Relaxed structures from a DFT study of these cases:
- the reaction Ni* + CH3CN(g) → Ni(CH3CN)* at a top Ni atom (originally bonded to 5 Cl) on NiCl2(10-14)
- the reaction Ni(CH3CN)* + 2 Cl* → Ni vacancy + NiCl2(CH3CN)(g) at a top Ni atom (originally bonded to 5 Cl) on NiCl2(10-14)
- the reaction Ni* + 2 Cl* → Ni vacancy + NiCl2(g) at a top Ni atom (originally bonded to 5 Cl) on NiCl2(10-14)
- the reaction Ni* + 2 Cl* + CH3CN(g) → Ni vacancy + NiCl2(CH3CN)(g) at a top Ni atom (originally bonded to 5 Cl) on NiCl2(10-14)
- the etch reaction NiCl2(s) + CH3CN(g) → NiCl2(CH3CN)(g) of bulk NiCl2 (R-3m)
- a top Ni atom (originally bonded to 5 Cl) carrying 1 CH3CN on NiCl2(10-14)

They can include metastable forms and reference structures, such as a clean host or a free molecule. Learned potentials proposed many of the starting structures, and made any amorphous part.

A slab (2 C, 48 Cl, 3 H, 1 N and 24 Ni atoms, net moment 48 μB), relaxed in r2SCAN+rVV10 with the first 18 atoms held:
78
Lattice="12.4831 0 0 -4.6805 11.5724 0 0 0 27.5" pbc="T T F"
Cl 9.55 1.821 6
Cl 6.689 3.749 6
Cl 3.828 5.678 6
Cl 0.968 7.607 6
Cl -1.893 9.536 6
Cl 7.73 11.464 6
Cl 4.924 1.132 6.312
Cl 2.064 3.06 6.312
Cl -0.797 4.989 6.312
Cl 8.825 6.918 6.312
Cl 5.965 8.847 6.312
Cl 3.104 10.775 6.312
Ni 7.295 1.563 6.384
Ni 4.435 3.492 6.384
Ni 1.574 5.42 6.384
Ni -1.287 7.349 6.384
Ni 8.336 9.278 6.384
Ni 5.475 11.207 6.384
Ni 4.868 1.045 8.719
Cl 7.226 1.458 8.703
Ni 1.998 2.968 8.715
Cl 4.363 3.383 8.699
Ni -0.86 4.896 8.724
Cl 1.5 5.309 8.7
Ni 8.764 6.823 8.716
Cl -1.361 7.239 8.7
Ni 5.905 8.762 8.719
Cl 8.262 9.17 8.699
Ni 3.048 10.692 8.722
Cl 5.404 11.103 8.703
Cl 2.519 0.639 8.752
Cl -0.356 2.568 8.767
Cl 9.276 4.491 8.767
Cl 6.409 6.432 8.753
Cl 3.554 8.362 8.76
Cl 0.698 10.288 8.76
Ni 2.479 0.58 11.142
Cl 4.827 0.98 11.109
Cl 1.975 2.904 11.095
Cl -0.897 4.842 11.114
Ni 6.37 6.373 11.141
Cl 8.715 6.778 11.095
Ni 3.513 8.304 11.148
Cl 5.86 8.701 11.11
Ni 0.66 10.228 11.148
Cl 3.004 10.627 11.115
Cl 0.131 0.161 11.174
Ni -0.395 2.507 11.159
Cl 6.865 4.04 11.176
Ni 9.235 4.432 11.16
Cl 4.007 5.962 11.182
Cl 1.153 7.881 11.191
Cl -1.696 9.809 11.182
Cl 9.741 2.104 11.315
Ni 0.073 0.079 13.492
Cl -0.322 2.446 13.532
Ni 6.807 3.953 13.491
Cl 9.154 4.477 13.532
Ni 3.951 5.873 13.5
Ni 1.101 7.803 13.507
Ni -1.759 9.722 13.499
Cl 2.45 0.497 13.561
Cl 6.303 6.315 13.56
Cl 3.461 8.229 13.567
Cl 0.61 10.152 13.566
Ni 9.729 2.088 13.775
Cl 7.41 1.799 13.931
Cl 4.545 3.693 13.898
Cl 1.697 5.618 13.947
Cl -1.149 7.536 13.947
Cl 8.478 9.458 13.894
Cl 5.653 11.403 13.932
N 10.062 2.578 15.72
C 10.601 3.362 16.367
H -1.547 5.368 16.735
H -0.111 4.331 16.816
C -1.171 4.398 17.069
H -1.298 4.306 18.146

A slab (2 C, 48 Cl, 3 H, 1 N and 24 Ni atoms, net moment 48 μB), relaxed in r2SCAN+rVV10 with the first 18 atoms held:
78
Lattice="12.4831 0 0 -4.6805 11.5724 0 0 0 27.5" pbc="T T F"
Cl 9.55 1.821 6
Cl 6.689 3.749 6
Cl 3.828 5.678 6
Cl 0.968 7.607 6
Cl -1.893 9.536 6
Cl 7.73 11.464 6
Cl 4.924 1.132 6.312
Cl 2.064 3.06 6.312
Cl -0.797 4.989 6.312
Cl 8.825 6.918 6.312
Cl 5.965 8.847 6.312
Cl 3.104 10.775 6.312
Ni 7.295 1.563 6.384
Ni 4.435 3.492 6.384
Ni 1.574 5.42 6.384
Ni -1.287 7.349 6.384
Ni 8.336 9.278 6.384
Ni 5.475 11.207 6.384
Cl 2.518 0.643 8.749
Ni 4.868 1.047 8.716
Cl 7.226 1.459 8.703
Ni 1.999 2.971 8.719
Cl 4.361 3.385 8.7
Ni -0.858 4.898 8.728
Cl 1.501 5.312 8.702
Cl 6.413 6.433 8.748
Ni 8.766 6.824 8.719
Cl -1.359 7.239 8.702
Ni 5.907 8.763 8.717
Cl 8.264 9.169 8.7
Ni 3.048 10.693 8.718
Cl 5.405 11.103 8.703
Cl -0.354 2.573 8.769
Cl 9.279 4.495 8.77
Cl 3.555 8.362 8.752
Cl 0.697 10.289 8.752
Ni 2.476 0.578 11.136
Cl 4.822 0.977 11.107
Cl 1.965 2.904 11.105
Cl -0.898 4.84 11.124
Ni 6.369 6.369 11.135
Cl 8.716 6.77 11.104
Ni 3.512 8.3 11.138
Cl 5.859 8.695 11.107
Ni 0.657 10.225 11.138
Cl 3.002 10.624 11.109
Cl 0.128 0.161 11.153
Ni -0.395 2.506 11.168
Cl 6.864 4.036 11.153
Ni 9.233 4.429 11.168
Cl 4.007 5.958 11.164
Cl 1.154 7.882 11.167
Cl -1.699 9.805 11.163
Cl 9.744 2.106 11.279
Ni 0.052 0.048 13.462
Ni 6.789 3.924 13.462
Ni 3.937 5.856 13.476
Ni 1.087 7.782 13.481
Ni -1.768 9.703 13.476
Cl 2.431 0.479 13.553
Cl -0.37 2.412 13.56
Cl 9.138 4.419 13.559
Cl 6.296 6.29 13.554
Cl 3.451 8.215 13.556
Cl 0.601 10.137 13.556
Ni 9.695 2.036 13.718
Cl 7.353 1.74 13.811
Cl 5.618 11.326 13.812
Cl 4.532 3.672 13.88
Cl 1.685 5.599 13.894
Cl -1.161 7.519 13.892
Cl 8.468 9.434 13.879
N 9.803 2.199 15.688
C 9.85 2.258 16.832
C 9.906 2.329 18.27
H 10.676 3.037 18.575
H 10.141 1.345 18.677
H 8.943 2.656 18.66

A slab (2 C, 48 Cl, 3 H, 1 N and 24 Ni atoms, net moment 48 μB), relaxed in r2SCAN+rVV10 with the first 18 atoms held:
78
Lattice="12.4831 0 0 -4.6805 11.5724 0 0 0 27.5" pbc="T T F"
Cl 9.55 1.821 6
Cl 6.689 3.749 6
Cl 3.828 5.678 6
Cl 0.968 7.607 6
Cl -1.893 9.536 6
Cl 7.73 11.464 6
Cl 4.924 1.132 6.312
Cl 2.064 3.06 6.312
Cl -0.797 4.989 6.312
Cl 8.825 6.918 6.312
Cl 5.965 8.847 6.312
Cl 3.104 10.775 6.312
Ni 7.295 1.563 6.384
Ni 4.435 3.492 6.384
Ni 1.574 5.42 6.384
Ni -1.287 7.349 6.384
Ni 8.336 9.278 6.384
Ni 5.475 11.207 6.384
Cl 2.515 0.644 8.748
Ni 4.867 1.047 8.716
Cl 7.228 1.457 8.702
Ni 1.998 2.971 8.719
Cl 4.361 3.384 8.7
Ni -0.86 4.898 8.729
Cl 1.5 5.31 8.702
Cl 6.411 6.434 8.748
Ni 8.765 6.823 8.719
Cl -1.359 7.237 8.702
Ni 5.906 8.762 8.717
Cl 8.265 9.168 8.7
Ni 3.047 10.692 8.718
Cl 5.405 11.102 8.703
Cl -0.356 2.573 8.77
Cl 9.277 4.494 8.769
Cl 3.553 8.363 8.751
Cl 0.695 10.29 8.751
Ni 2.475 0.577 11.134
Cl 4.821 0.978 11.107
Cl 1.963 2.904 11.106
Cl -0.901 4.839 11.124
Ni 6.368 6.368 11.134
Cl 8.714 6.768 11.105
Ni 3.511 8.299 11.137
Cl 5.857 8.695 11.107
Ni 0.655 10.225 11.137
Cl 2.998 10.623 11.109
Cl 0.127 0.16 11.152
Ni -0.397 2.505 11.168
Cl 6.863 4.034 11.15
Ni 9.231 4.428 11.168
Cl 4.005 5.957 11.161
Cl 1.153 7.881 11.164
Cl -1.698 9.804 11.162
Cl 9.742 2.104 11.276
Ni 0.048 0.046 13.459
Ni 6.786 3.919 13.458
Ni 3.936 5.854 13.474
Ni 1.084 7.781 13.478
Ni -1.769 9.7 13.475
Cl 2.429 0.477 13.551
Cl -0.376 2.407 13.562
Cl 9.135 4.411 13.561
Cl 6.294 6.287 13.552
Cl 3.449 8.212 13.555
Cl 0.599 10.134 13.556
Ni 9.691 2.03 13.714
Cl 7.347 1.733 13.8
Cl 5.614 11.318 13.803
Cl 4.528 3.67 13.877
Cl 1.684 5.598 13.887
Cl -1.164 7.516 13.89
Cl 8.468 9.432 13.878
N 9.78 2.167 15.689
C 9.76 2.155 16.835
C 9.726 2.126 18.276
H 9.957 1.12 18.626
H 8.733 2.407 18.624
H 10.459 2.825 18.679

A slab (2 C, 48 Cl, 3 H, 1 N and 24 Ni atoms, net moment 48 μB), relaxed in r2SCAN+rVV10 with the first 18 atoms held:
78
Lattice="12.4831 0 0 -4.6805 11.5724 0 0 0 27.5" pbc="T T F"
Cl 9.55 1.821 6
Cl 6.689 3.749 6
Cl 3.828 5.678 6
Cl 0.968 7.607 6
Cl -1.893 9.536 6
Cl 7.73 11.464 6
Cl 4.924 1.132 6.312
Cl 2.064 3.06 6.312
Cl -0.797 4.989 6.312
Cl 8.825 6.918 6.312
Cl 5.965 8.847 6.312
Cl 3.104 10.775 6.312
Ni 7.295 1.563 6.384
Ni 4.435 3.492 6.384
Ni 1.574 5.42 6.384
Ni -1.287 7.349 6.384
Ni 8.336 9.278 6.384
Ni 5.475 11.207 6.384
Cl 2.517 0.641 8.747
Ni 4.867 1.046 8.715
Cl 7.227 1.458 8.702
Ni 1.998 2.969 8.718
Cl 4.36 3.384 8.7
Ni -0.859 4.896 8.727
Cl 1.5 5.31 8.702
Cl 6.413 6.432 8.748
Ni 8.766 6.823 8.718
Cl -1.36 7.238 8.702
Ni 5.907 8.762 8.716
Cl 8.265 9.168 8.7
Ni 3.048 10.692 8.717
Cl 5.404 11.104 8.703
Cl -0.355 2.571 8.767
Cl 9.278 4.492 8.768
Cl 3.555 8.362 8.751
Cl 0.697 10.287 8.751
Ni 2.475 0.576 11.134
Cl 4.823 0.976 11.105
Cl 1.965 2.901 11.103
Cl -0.898 4.838 11.12
Ni 6.369 6.368 11.134
Cl 8.716 6.767 11.102
Ni 3.512 8.299 11.137
Cl 5.86 8.695 11.106
Ni 0.656 10.223 11.137
Cl 3.001 10.622 11.107
Cl 0.126 0.157 11.153
Ni -0.397 2.503 11.165
Cl 6.863 4.034 11.154
Ni 9.233 4.428 11.166
Cl 4.005 5.957 11.162
Cl 1.153 7.88 11.166
Cl -1.7 9.804 11.163
Cl 9.741 2.105 11.281
Ni 0.052 0.049 13.462
Ni 6.789 3.925 13.463
Ni 3.938 5.857 13.476
Ni 1.086 7.783 13.479
Ni -1.768 9.702 13.476
Cl 2.431 0.479 13.552
Cl -0.367 2.413 13.555
Cl 9.139 4.423 13.556
Cl 6.295 6.291 13.551
Cl 3.452 8.215 13.555
Cl 0.6 10.136 13.555
Ni 9.696 2.039 13.723
Cl 7.356 1.744 13.825
Cl 5.62 11.331 13.822
Cl 4.53 3.674 13.879
Cl 1.687 5.599 13.892
Cl -1.163 7.518 13.892
Cl 8.468 9.434 13.877
N 9.843 2.243 15.688
C 9.976 2.4 16.816
C 10.152 2.602 18.231
H 10.907 3.37 18.4
H 10.474 1.672 18.699
H 9.211 2.921 18.679

A molecule (2 C, 2 Cl, 3 H, 1 N and 1 Ni atoms, net moment 2 μB), relaxed in r2SCAN+rVV10:
9
pbc="F F F"
Ni -1.644 -1.907 -0.459
Cl -1.411 -2.341 -2.509
Cl -2.584 -2.27 1.393
N -0.407 -0.481 -0.113
C 0.328 0.375 0.092
C 1.251 1.45 0.349
H 2.239 1.043 0.566
H 1.317 2.097 -0.525
H 0.91 2.034 1.204

A molecule (2 C, 2 Cl, 3 H, 1 N and 1 Ni atoms), relaxed in r2SCAN+rVV10:
9
pbc="F F F"
Ni -1.163 -1.843 1.169
Cl -1.725 -0.884 2.925
Cl -0.969 -3.378 -0.218
N -0.344 -0.552 0.344
C 0.195 0.305 -0.197
C 0.871 1.381 -0.875
H 0.86 2.275 -0.251
H 0.37 1.597 -1.819
H 1.905 1.099 -1.078

A molecule (2 C, 2 Cl, 3 H, 1 N and 1 Ni atoms), relaxed in r2SCAN+rVV10:
9
pbc="F F F"
Ni 1.484 -1.738 0.663
Cl 3.063 -2.892 1.256
Cl -0.104 -3.07 0.471
N 0.492 -0.321 0.18
C -0.177 0.561 -0.135
C -1.024 1.655 -0.531
H -0.434 2.429 -1.022
H -1.517 2.082 0.343
H -1.784 1.294 -1.225
